Relaxed structures from a DFT study of Al(CH3)2 adsorbed on Al/Ni-terminated NiAl(110) precovered with 7.5 Cl per nm²

They can include metastable forms and reference structures, such as a clean host or a free molecule. Learned potentials proposed many of the starting structures, and made any amorphous part.

A slab (Al33C2Cl7H6Ni32), relaxed in rev-vdW-DF2 with the first 32 atoms held:
80
Lattice="9.9787 0 0 -3.3262 9.408 0 0 0 25" pbc="T T F"
Ni 0 0 6
Al 2.495 0 6
Ni 4.989 0 6
Al 7.484 0 6
Al -0.832 2.352 6
Ni 1.663 2.352 6
Al 4.158 2.352 6
Ni 6.652 2.352 6
Ni -1.663 4.704 6
Al 0.832 4.704 6
Ni 3.326 4.704 6
Al 5.821 4.704 6
Al -2.495 7.056 6
Ni 0 7.056 6
Al 2.495 7.056 6
Ni 4.989 7.056 6
Al 0.832 1.176 8.037
Ni 3.326 1.176 8.037
Al 5.821 1.176 8.037
Ni 8.316 1.176 8.037
Ni 0 3.528 8.037
Al 2.495 3.528 8.037
Ni 4.989 3.528 8.037
Al 7.484 3.528 8.037
Al -0.832 5.88 8.037
Ni 1.663 5.88 8.037
Al 4.158 5.88 8.037
Ni 6.653 5.88 8.037
Ni -1.663 8.232 8.037
Al 0.832 8.232 8.037
Ni 3.326 8.232 8.037
Al 5.821 8.232 8.037
Al 7.487 0.027 10.018
Al 4.159 2.357 10.036
Al 9.136 2.351 10.043
Al 0.826 4.708 9.988
Al 5.811 4.697 10.011
Al 2.481 7.052 9.986
Al 7.483 7.055 10.023
Al -0.829 9.405 10.01
Ni 0.025 0.032 10.124
Ni 1.658 2.337 10.092
Ni 3.316 4.684 10.109
Ni 8.294 4.684 10.095
Ni -0.003 7.065 10.126
Ni 4.982 7.064 10.091
Ni 4.997 0.017 10.156
Ni 6.657 2.375 10.192
Ni 3.309 8.213 11.845
Ni 3.214 1.207 11.914
Ni 0.024 3.55 11.939
Ni 1.654 5.839 11.886
Ni 6.671 5.806 11.899
Ni -1.699 8.28 11.928
Ni 8.371 1.169 11.964
Ni 5.07 3.51 11.955
Al -0.816 5.838 12.13
Al 4.173 5.863 12.093
Al 5.826 8.233 12.085
Al 5.798 1.188 12.231
Al 2.439 3.535 12.168
Al 0.808 8.252 12.182
Al 0.8 1.222 12.357
Al 7.572 3.554 12.435
Cl 2.211 7.092 13.809
Cl 5.648 6.78 13.942
Cl 4.043 0.633 13.97
Cl 7.287 0.644 13.977
Cl 3.893 3.957 13.992
Cl -1.111 7.274 13.974
Al -0.288 3.477 14.273
H 6.561 3.408 14.481
Cl 0.571 1.319 14.74
C 7.608 3.684 14.701
H 7.587 4.722 15.068
H 7.833 3.006 15.549
H 1.607 4.424 15.734
C 0.508 4.474 15.763
H 0.218 5.535 15.781
H 0.179 4.015 16.71

A slab (Al33C2Cl7H6Ni32), relaxed in rev-vdW-DF2 with the first 32 atoms held:
80
Lattice="9.9787 0 0 -3.3262 9.408 0 0 0 25" pbc="T T F"
Ni 0 0 6
Al 2.495 0 6
Ni 4.989 0 6
Al 7.484 0 6
Al -0.832 2.352 6
Ni 1.663 2.352 6
Al 4.158 2.352 6
Ni 6.652 2.352 6
Ni -1.663 4.704 6
Al 0.832 4.704 6
Ni 3.326 4.704 6
Al 5.821 4.704 6
Al -2.495 7.056 6
Ni 0 7.056 6
Al 2.495 7.056 6
Ni 4.989 7.056 6
Al 0.832 1.176 8.037
Ni 3.326 1.176 8.037
Al 5.821 1.176 8.037
Ni 8.316 1.176 8.037
Ni 0 3.528 8.037
Al 2.495 3.528 8.037
Ni 4.989 3.528 8.037
Al 7.484 3.528 8.037
Al -0.832 5.88 8.037
Ni 1.663 5.88 8.037
Al 4.158 5.88 8.037
Ni 6.653 5.88 8.037
Ni -1.663 8.232 8.037
Al 0.832 8.232 8.037
Ni 3.326 8.232 8.037
Al 5.821 8.232 8.037
Al 4.151 2.336 9.99
Al -0.809 2.352 9.983
Al 0.818 4.711 10.029
Al 5.825 4.715 9.988
Al -2.482 7.043 10.05
Al 2.496 7.072 10.031
Al -0.816 9.404 10.046
Al 4.153 9.384 10.005
Ni 6.664 2.341 10.086
Ni 1.678 2.358 10.116
Ni -1.652 4.717 10.131
Ni 3.315 4.718 10.06
Ni 6.664 9.372 10.126
Ni 0.007 7.069 10.155
Ni 5.002 7.056 10.159
Ni 1.646 9.377 10.157
Ni 8.374 1.147 11.813
Ni 4.944 3.548 11.801
Ni -0.034 3.526 11.926
Ni 6.651 5.809 11.946
Ni 3.383 1.204 11.961
Ni 1.659 5.901 11.97
Ni -1.559 8.171 11.97
Ni 3.297 8.258 11.968
Al 0.902 1.117 12.109
Al 5.849 1.194 12.115
Al 7.466 3.494 12.108
Al 2.449 3.625 12.149
Al 4.062 5.88 12.158
Al 5.888 8.211 12.232
Al -0.815 5.827 12.3
Al 0.865 8.231 12.421
Cl -0.131 2.203 13.857
Cl 3.118 2.395 13.995
Cl 6.509 2.435 14.044
Cl 5.486 5.604 13.961
Cl -2.397 8.514 14.047
Cl 4.367 8.655 13.976
Al 1.391 6.336 14.301
H 0.367 9.271 14.373
Cl -0.795 5.556 14.675
C 0.946 8.38 14.669
H 1.905 8.747 15.066
H 0.329 7.997 15.504
H 2.697 4.705 15.813
C 2.447 5.775 15.85
H 3.387 6.341 15.928
H 1.861 5.956 16.766

A slab (Al33C2Cl7H6Ni32), relaxed in rev-vdW-DF2 with the first 32 atoms held:
80
Lattice="9.9787 0 0 -3.3262 9.408 0 0 0 25" pbc="T T F"
Ni 0 0 6
Al 2.495 0 6
Ni 4.989 0 6
Al 7.484 0 6
Al -0.832 2.352 6
Ni 1.663 2.352 6
Al 4.158 2.352 6
Ni 6.652 2.352 6
Ni -1.663 4.704 6
Al 0.832 4.704 6
Ni 3.326 4.704 6
Al 5.821 4.704 6
Al -2.495 7.056 6
Ni 0 7.056 6
Al 2.495 7.056 6
Ni 4.989 7.056 6
Al 0.832 1.176 8.037
Ni 3.326 1.176 8.037
Al 5.821 1.176 8.037
Ni 8.316 1.176 8.037
Ni 0 3.528 8.037
Al 2.495 3.528 8.037
Ni 4.989 3.528 8.037
Al 7.484 3.528 8.037
Al -0.832 5.88 8.037
Ni 1.663 5.88 8.037
Al 4.158 5.88 8.037
Ni 6.653 5.88 8.037
Ni -1.663 8.232 8.037
Al 0.832 8.232 8.037
Ni 3.326 8.232 8.037
Al 5.821 8.232 8.037
Al 4.143 2.344 9.991
Al -0.826 2.353 10.022
Al 0.841 4.697 10.011
Al 5.824 4.728 10.02
Al -2.496 7.061 10.045
Al 2.501 7.053 10.034
Al -0.838 9.4 10.002
Al 4.153 9.401 10.011
Ni 1.659 2.351 10.135
Ni 6.642 2.359 10.092
Ni -1.644 4.721 10.095
Ni 0.016 7.045 10.065
Ni 1.656 9.388 10.111
Ni 6.642 9.396 10.108
Ni 3.339 4.716 10.166
Ni 4.994 7.068 10.185
Ni 3.316 1.123 11.891
Ni 8.342 1.123 11.888
Ni 4.977 3.503 11.851
Ni -0.038 3.594 11.939
Ni 1.558 5.903 11.928
Ni 3.405 8.197 11.943
Ni 6.73 5.871 11.966
Ni -1.627 8.236 11.983
Al 5.841 1.152 12.106
Al 7.491 3.531 12.086
Al 0.857 1.116 12.17
Al 2.472 3.536 12.184
Al -0.855 5.939 12.22
Al 0.785 8.235 12.174
Al 4.152 5.884 12.254
Al 5.885 8.252 12.338
Cl 3.899 2.388 13.8
Cl 7.352 2.071 13.93
Cl 0.588 2.594 13.968
Cl 5.683 5.279 13.958
Cl 2.43 5.372 13.986
Cl 2.287 8.686 13.965
Al -1.628 7.961 14.438
H -1.232 5.178 14.527
Cl 6.004 8.427 14.68
C -1.169 6.118 15.106
H -0.145 6.175 15.513
H 2.076 0.894 15.579
C -0.93 9.264 15.739
H 0.169 9.251 15.799
H -1.858 5.964 15.958
H -1.316 8.947 16.725

A slab (Al33C2Cl7H6Ni32), relaxed in rev-vdW-DF2 with the first 32 atoms held:
80
Lattice="9.9787 0 0 -3.3262 9.408 0 0 0 25" pbc="T T F"
Ni 0 0 6
Al 2.495 0 6
Ni 4.989 0 6
Al 7.484 0 6
Al -0.832 2.352 6
Ni 1.663 2.352 6
Al 4.158 2.352 6
Ni 6.652 2.352 6
Ni -1.663 4.704 6
Al 0.832 4.704 6
Ni 3.326 4.704 6
Al 5.821 4.704 6
Al -2.495 7.056 6
Ni 0 7.056 6
Al 2.495 7.056 6
Ni 4.989 7.056 6
Al 0.832 1.176 8.037
Ni 3.326 1.176 8.037
Al 5.821 1.176 8.037
Ni 8.316 1.176 8.037
Ni 0 3.528 8.037
Al 2.495 3.528 8.037
Ni 4.989 3.528 8.037
Al 7.484 3.528 8.037
Al -0.832 5.88 8.037
Ni 1.663 5.88 8.037
Al 4.158 5.88 8.037
Ni 6.653 5.88 8.037
Ni -1.663 8.232 8.037
Al 0.832 8.232 8.037
Ni 3.326 8.232 8.037
Al 5.821 8.232 8.037
Al 2.483 0.013 10.05
Al -0.817 2.344 10.03
Al 4.154 2.34 9.988
Al 0.809 4.703 9.984
Al 5.829 4.72 9.989
Al 2.5 7.079 10.004
Al 7.469 7.06 10.047
Al 4.157 9.391 10.031
Ni 1.653 2.339 10.132
Ni 6.665 2.338 10.06
Ni 3.316 4.714 10.086
Ni 8.301 4.698 10.117
Ni -0.011 7.091 10.126
Ni 4.977 -0.001 10.159
Ni 5.007 7.087 10.156
Ni 6.646 9.394 10.155
Ni 5.036 3.507 11.8
Ni 1.605 5.91 11.812
Ni 3.329 1.246 11.945
Ni 0.035 3.53 11.927
Ni 8.32 1.153 11.969
Ni 6.596 5.852 11.961
Ni 3.356 8.205 11.968
Ni -1.767 8.292 11.971
Al 7.531 3.429 12.149
Al 2.513 3.562 12.109
Al -0.9 5.939 12.11
Al 4.13 5.861 12.114
Al 5.918 1.174 12.157
Al 0.764 8.253 12.232
Al 0.815 1.228 12.301
Al 5.787 8.232 12.422
Cl 0.115 4.844 13.863
Cl 4.493 1.457 13.96
Cl 3.457 4.628 14.045
Cl 6.847 4.654 13.992
Cl 2.283 7.812 13.976
Cl -0.93 7.948 14.047
Al 8.588 0.719 14.301
H 6.292 7.197 14.375
Cl 0.796 1.497 14.676
C 5.704 8.082 14.669
H 4.746 7.709 15.059
H 6.313 8.467 15.509
C 7.534 1.282 15.849
H 7.283 2.353 15.811
H 6.594 0.716 15.927
H 8.121 1.103 16.765

A slab (Al32Cl7Ni32), relaxed in rev-vdW-DF2 with the first 32 atoms held:
71
Lattice="9.9787 0 0 -3.3262 9.408 0 0 0 25" pbc="T T F"
Ni 0 0 6
Al 2.495 0 6
Ni 4.989 0 6
Al 7.484 0 6
Al -0.832 2.352 6
Ni 1.663 2.352 6
Al 4.158 2.352 6
Ni 6.652 2.352 6
Ni -1.663 4.704 6
Al 0.832 4.704 6
Ni 3.326 4.704 6
Al 5.821 4.704 6
Al -2.495 7.056 6
Ni 0 7.056 6
Al 2.495 7.056 6
Ni 4.989 7.056 6
Al 0.832 1.176 8.037
Ni 3.326 1.176 8.037
Al 5.821 1.176 8.037
Ni 8.316 1.176 8.037
Ni 0 3.528 8.037
Al 2.495 3.528 8.037
Ni 4.989 3.528 8.037
Al 7.484 3.528 8.037
Al -0.832 5.88 8.037
Ni 1.663 5.88 8.037
Al 4.158 5.88 8.037
Ni 6.653 5.88 8.037
Ni -1.663 8.232 8.037
Al 0.832 8.232 8.037
Ni 3.326 8.232 8.037
Al 5.821 8.232 8.037
Al -0.808 2.335 10.038
Al 4.165 2.328 9.998
Al 0.827 4.68 9.999
Al 5.852 4.702 9.999
Al 2.503 7.073 9.997
Al 4.185 9.392 10.039
Ni 4.995 -0.001 10.121
Ni 1.677 2.35 10.09
Ni 6.683 2.342 10.088
Ni 3.338 4.703 10.097
Al -2.488 7.048 10.052
Ni -0.011 7.026 10.133
Ni 4.993 7.035 10.084
Ni -3.304 9.392 10.137
Al -0.823 9.402 10.05
Ni -1.643 4.728 10.183
Ni 5.006 3.508 11.816
Ni 1.634 5.894 11.817
Ni 3.318 1.213 11.99
Ni 8.307 1.177 11.984
Ni 0.072 3.485 11.961
Ni 6.607 5.869 11.975
Ni -1.675 8.244 11.979
Ni 3.374 8.186 11.966
Al 5.896 1.158 12.115
Al 2.508 3.539 12.127
Al 7.527 3.466 12.131
Al 4.154 5.867 12.13
Al 0.81 8.239 12.132
Al 0.873 1.16 12.176
Al 5.819 8.208 12.154
Al -0.793 5.876 12.329
Cl 4.575 1.673 13.933
Cl 6.594 4.558 13.934
Cl 9.338 0.511 14.029
Cl 3.155 4.828 14.036
Cl 2.188 8.016 13.971
Cl -0.166 4.316 14.062
Cl -1.238 7.439 14.094
